Relaxed structures: P4/mbm KAlF4(001) on P42/mnm SnO2(100)

2 cells of KAlF4(001) on 3 of SnO2(100), with [100] along [010]; the film is strained by −3.5% and −4.6% in the plane and +2.1% along its normal. The learned potential PET-MAD placed the film on the substrate, for up to three pairs of terminations. DFT then relaxed up to 6 Å on each side of the interface, with the rest of the substrate held and the rest of the film rigid, and the same atoms of each slab alone.

The interface (12 Al, 48 F, 12 K, 48 O and 24 Sn atoms), relaxed in r2SCAN+rVV10:
144
Lattice="0 4.7519 0 -9.6145 0 0 0 0 53.76" pbc="T T F"
O -6.41 1.725 7.252
O -3.206 1.725 7.252
O -0.001 1.725 7.252
Sn -8.013 2.321 8.286
Sn -4.808 2.321 8.286
Sn -1.603 2.321 8.286
O -6.41 3.425 9.145
O -3.205 3.425 9.145
O 0 3.425 9.145
O -8.013 0.973 9.803
O -4.809 0.973 9.803
O -1.604 0.973 9.803
Sn -6.411 0.005 10.688
Sn -3.206 0.005 10.688
Sn -0.001 0.005 10.688
O -8.013 3.822 11.596
O -4.809 3.822 11.596
O -1.604 3.822 11.596
O -6.41 1.451 12.147
O -3.205 1.451 12.147
O 0 1.451 12.147
Sn -8.012 2.376 13.06
Sn -4.807 2.376 13.06
Sn -1.602 2.376 13.06
O -6.41 3.3 13.984
O -3.205 3.3 13.984
O 0 3.3 13.984
O -8.012 0.923 14.512
O -4.807 0.923 14.512
O -1.602 0.923 14.512
Sn -6.41 0 15.436
Sn -3.205 0 15.436
Sn 0 0 15.436
O -8.012 3.828 16.36
O -4.807 3.828 16.36
O -1.602 3.828 16.36
O -6.41 1.452 16.888
O -3.205 1.452 16.888
O 0 1.452 16.888
Sn -8.012 2.376 17.812
Sn -4.807 2.376 17.812
Sn -1.602 2.376 17.812
O -6.41 3.3 18.735
O -3.205 3.3 18.735
O 0 3.3 18.735
O -8.012 0.923 19.264
O -4.807 0.923 19.264
O -1.602 0.923 19.264
Sn -6.41 0 20.188
Sn -3.205 0 20.188
Sn 0 0 20.188
O -8.012 3.825 21.101
O -4.806 3.825 21.105
O -1.603 3.825 21.104
O -6.407 1.444 21.655
O -3.205 1.445 21.656
O -0.002 1.443 21.655
Sn -8.011 2.383 22.558
Sn -4.805 2.38 22.568
Sn -1.604 2.38 22.566
O -6.408 3.351 23.45
O 0 3.351 23.447
O -3.204 3.35 23.463
O -4.803 1.048 24.117
O -1.605 1.049 24.115
O -8.01 1.054 24.101
Sn -9.61 4.7 24.956
Sn -6.412 4.698 24.962
Sn -3.202 4.687 24.988
O -8.013 4.08 25.986
O -4.816 4.077 26.004
O -1.586 4.077 26.001
K -0.689 3.635 28.849
K -5.498 3.625 28.864
F -3.114 3.133 29.643
F -5.688 1.283 29.659
F -0.858 1.294 29.659
F -7.928 3.131 29.664
F -8.806 0.189 31.12
F -4.002 0.186 31.102
F -1.578 4.274 31.234
F -6.386 4.272 31.254
Al -5.523 1.06 31.422
Al -0.714 1.062 31.423
Al -7.924 3.416 31.42
Al -3.115 3.417 31.404
F -9.477 2.597 31.619
F -4.668 2.596 31.592
F -2.26 1.886 31.739
F -7.064 1.887 31.756
F -0.566 0.845 33.183
F -5.354 0.853 33.181
F -7.887 3.678 33.184
F -3.081 3.679 33.168
K -7.828 1.072 34.545
K -3.021 1.072 34.545
K -5.424 3.449 34.545
K -0.617 3.449 34.545
F -5.428 1.071 35.881
F -0.621 1.071 35.881
F -7.825 3.449 35.881
F -3.018 3.449 35.881
F -8.687 0.23 37.67
F -3.88 0.23 37.67
Al -5.426 1.073 37.672
Al -0.618 1.073 37.672
F -6.971 1.914 37.672
F -2.164 1.914 37.672
F -9.375 2.607 37.667
F -4.568 2.607 37.667
Al -7.829 3.449 37.672
Al -3.022 3.449 37.672
F -6.283 4.29 37.675
F -1.475 4.29 37.675
F -5.423 1.075 39.462
F -0.616 1.075 39.462
F -7.831 3.448 39.463
F -3.024 3.448 39.463
K -7.828 1.072 40.799
K -3.021 1.072 40.799
K -5.424 3.449 40.799
K -0.617 3.449 40.799
F -7.828 3.461 42.148
F -3.021 3.461 42.148
F -5.436 1.06 42.151
F -0.628 1.06 42.151
Al -5.437 1.075 43.941
Al -0.629 1.075 43.941
F -6.988 1.911 43.939
F -2.18 1.911 43.939
F -9.384 2.607 43.912
F -4.577 2.607 43.912
Al -7.841 3.45 43.936
Al -3.033 3.45 43.936
F -8.694 0.237 43.957
F -3.887 0.237 43.957
F -6.298 4.295 43.955
F -1.491 4.295 43.955
F -5.435 1.093 45.735
F -0.627 1.093 45.735
F -7.853 3.437 45.73
F -3.046 3.437 45.73
K -7.839 1.061 46.501
K -3.031 1.061 46.501

The strained slab of P4/mbm KAlF4(001) alone (12 Al, 48 F and 12 K atoms), relaxed in r2SCAN+rVV10:
72
Lattice="0 4.7519 0 -9.6145 0 0 0 0 30.72" pbc="T T F"
K -5.358 3.497 6.568
K -0.557 3.489 6.568
F -5.716 1.128 7.32
F -0.928 1.119 7.32
F -7.757 3.152 7.308
F -2.951 3.152 7.322
F -8.772 0.14 8.754
F -3.962 0.142 8.768
Al -5.491 1.012 9.082
Al -0.685 1.011 9.08
F -9.436 2.541 9.059
F -4.629 2.543 9.079
Al -7.882 3.376 9.07
Al -3.074 3.376 9.082
F -6.338 4.219 9.081
F -1.529 4.218 9.098
F -7.035 1.845 9.42
F -2.226 1.844 9.43
F -5.275 0.921 10.849
F -0.454 0.929 10.846
F -7.987 3.592 10.838
F -3.177 3.591 10.85
K -7.825 1.068 12.208
K -3.018 1.068 12.208
K -5.422 3.444 12.208
K -0.614 3.444 12.208
F -5.425 1.067 13.544
F -0.618 1.067 13.544
F -7.823 3.445 13.544
F -3.015 3.445 13.544
F -8.685 0.226 15.333
F -3.878 0.226 15.333
Al -5.423 1.069 15.334
Al -0.616 1.069 15.334
F -6.969 1.91 15.334
F -2.161 1.91 15.334
F -9.372 2.603 15.329
F -4.565 2.603 15.329
Al -7.826 3.444 15.334
Al -3.019 3.444 15.334
F -6.28 4.286 15.337
F -1.473 4.286 15.337
F -5.421 1.07 17.125
F -0.614 1.07 17.125
F -7.828 3.444 17.125
F -3.021 3.444 17.125
K -7.825 1.068 18.461
K -3.018 1.068 18.461
K -5.422 3.444 18.461
K -0.614 3.444 18.461
F -5.433 1.056 19.814
F -0.626 1.056 19.814
F -7.826 3.457 19.811
F -3.019 3.457 19.811
F -8.691 0.233 21.62
F -3.884 0.233 21.62
Al -5.434 1.071 21.603
Al -0.627 1.071 21.603
F -6.985 1.906 21.601
F -2.178 1.906 21.601
F -9.381 2.603 21.575
F -4.574 2.603 21.575
Al -7.838 3.446 21.598
Al -3.031 3.446 21.598
F -6.296 4.291 21.617
F -1.488 4.291 21.617
F -5.432 1.089 23.397
F -0.625 1.089 23.397
F -7.85 3.432 23.393
F -3.043 3.432 23.393
K -7.836 1.057 24.163
K -3.029 1.057 24.163
